Relaxed structures: Fm-3m Cu(110) on P2/c ScNbO4(110)

4 cells of Cu(110) on 1 of ScNbO4(110), with [1-10] along [001]; the film is strained by +4.4% and +0.7% in the plane and −1.7% along its normal. The learned potential PET-MAD placed the film on the substrate, for up to three pairs of terminations. DFT then relaxed up to 6 Å on each side of the interface, with the rest of the substrate held and the rest of the film rigid, and the same atoms of each slab alone.

The interface (Cu40Nb10O40Sc10), relaxed in r2SCAN+rVV10:
100
Lattice="5.0889 0 0 -0.0962 7.4417 0 0 0 43.2" pbc="T T F"
O 3.832 0.839 6.507
O 4.315 4.289 6.563
Sc 4.082 6.288 7.144
Nb 3.822 2.581 7.239
O 2.097 2.981 7.632
O 0.758 6.882 7.74
O 4.709 2.303 8.879
O 3.103 5.982 8.874
Sc 1.402 3.164 9.506
Nb 1.427 6.907 9.455
O 2.261 1.176 9.706
O 0.499 4.988 9.741
O 4.894 7.287 10.531
O 3.152 3.673 10.58
Sc 3.98 1.618 10.799
Nb 3.972 5.343 10.807
O 2.365 6.351 11.314
O 0.609 2.643 11.434
O 4.734 5.283 12.52
O 3.023 1.581 12.615
Nb 1.417 2.604 13.129
Sc 1.369 6.321 13.132
O 0.478 0.673 13.386
O 2.19 4.303 13.352
O 4.899 2.946 14.222
O 3.091 6.758 14.256
Nb 3.961 1.015 14.479
Sc 3.913 4.74 14.475
O 2.355 2.038 14.993
O 0.547 5.778 15.088
O 4.734 0.959 16.191
O 2.926 4.699 16.286
Sc 1.369 1.997 16.804
Nb 1.32 5.722 16.8
O 2.094 7.421 17.023
O 0.382 3.791 17.057
O 3.091 2.433 17.928
O 4.803 6.064 17.894
Sc 3.913 0.416 18.147
Nb 3.865 4.132 18.15
O 2.259 5.156 18.665
O 0.547 1.454 18.76
O 4.643 4.041 19.86
O 2.95 0.409 19.959
Nb 1.36 1.442 20.459
Sc 1.242 5.135 20.467
O 2.113 3.141 20.655
O 0.301 6.951 20.779
O 2.957 5.554 21.57
O 4.965 1.736 21.766
Sc 3.853 3.515 21.83
Nb 3.749 7.221 21.853
O 2.382 1.029 22.296
O 0.402 4.626 22.362
O 4.362 7.194 23.606
O 3.017 3.735 23.673
Sc 1.007 0.928 23.788
Nb 1.418 4.585 23.985
O 1.766 6.45 24.069
O 0.481 2.8 24.345
Cu 3.959 2.987 25.627
Cu 4.075 6.651 25.672
Cu 1.477 2.809 26.033
Cu 1.548 6.626 25.971
Cu 0.226 4.785 26.898
Cu 0.27 0.972 27.02
Cu 2.855 1.045 26.977
Cu 2.771 4.723 26.973
Cu 4.103 2.892 28.144
Cu 3.994 6.582 28.155
Cu 1.549 2.884 28.344
Cu 1.473 6.608 28.31
Cu 0.21 4.747 29.433
Cu 0.259 1.021 29.476
Cu 2.838 1.025 29.469
Cu 2.775 4.748 29.465
Cu 1.511 2.887 30.734
Cu 4.051 2.895 30.674
Cu 1.458 6.605 30.726
Cu 4.013 6.601 30.675
Cu 0.258 1.027 31.942
Cu 2.802 1.027 31.942
Cu 0.21 4.747 31.942
Cu 2.754 4.747 31.942
Cu 1.508 2.887 33.16
Cu 4.053 2.887 33.16
Cu 1.46 6.608 33.16
Cu 4.005 6.608 33.16
Cu 0.265 1.026 34.362
Cu 2.809 1.026 34.362
Cu 0.217 4.747 34.362
Cu 2.761 4.747 34.362
Cu 1.512 2.885 35.662
Cu 4.056 2.885 35.662
Cu 1.463 6.605 35.662
Cu 4.008 6.605 35.662
Cu 0.262 1.024 36.741
Cu 2.806 1.024 36.741
Cu 0.214 4.745 36.741
Cu 2.758 4.745 36.741

The strained slab of Fm-3m Cu(110) alone (Cu40), relaxed in r2SCAN+rVV10:
40
Lattice="5.0889 0 0 -0.0962 7.4417 0 0 0 24" pbc="T T F"
Cu 1.462 2.907 6.528
Cu 4.006 2.907 6.528
Cu 1.414 6.628 6.528
Cu 3.958 6.628 6.528
Cu 0.214 1.047 7.617
Cu 2.758 1.047 7.617
Cu 0.166 4.768 7.617
Cu 2.71 4.768 7.617
Cu 1.462 2.907 8.909
Cu 4.006 2.907 8.909
Cu 1.414 6.628 8.909
Cu 3.958 6.628 8.909
Cu 0.213 1.047 10.124
Cu 2.757 1.047 10.124
Cu 0.165 4.768 10.124
Cu 2.709 4.768 10.124
Cu 1.46 2.908 11.373
Cu 4.004 2.908 11.373
Cu 1.411 6.628 11.373
Cu 3.956 6.628 11.373
Cu 0.211 1.047 12.612
Cu 2.755 1.047 12.612
Cu 0.163 4.768 12.612
Cu 2.707 4.768 12.612
Cu 1.461 2.908 13.83
Cu 4.006 2.908 13.83
Cu 1.413 6.628 13.83
Cu 3.958 6.628 13.83
Cu 0.218 1.047 15.032
Cu 2.762 1.047 15.032
Cu 0.17 4.768 15.032
Cu 2.714 4.768 15.032
Cu 1.464 2.905 16.332
Cu 4.009 2.905 16.332
Cu 1.416 6.626 16.332
Cu 3.961 6.626 16.332
Cu 0.215 1.044 17.411
Cu 2.759 1.044 17.411
Cu 0.166 4.765 17.411
Cu 2.711 4.765 17.411
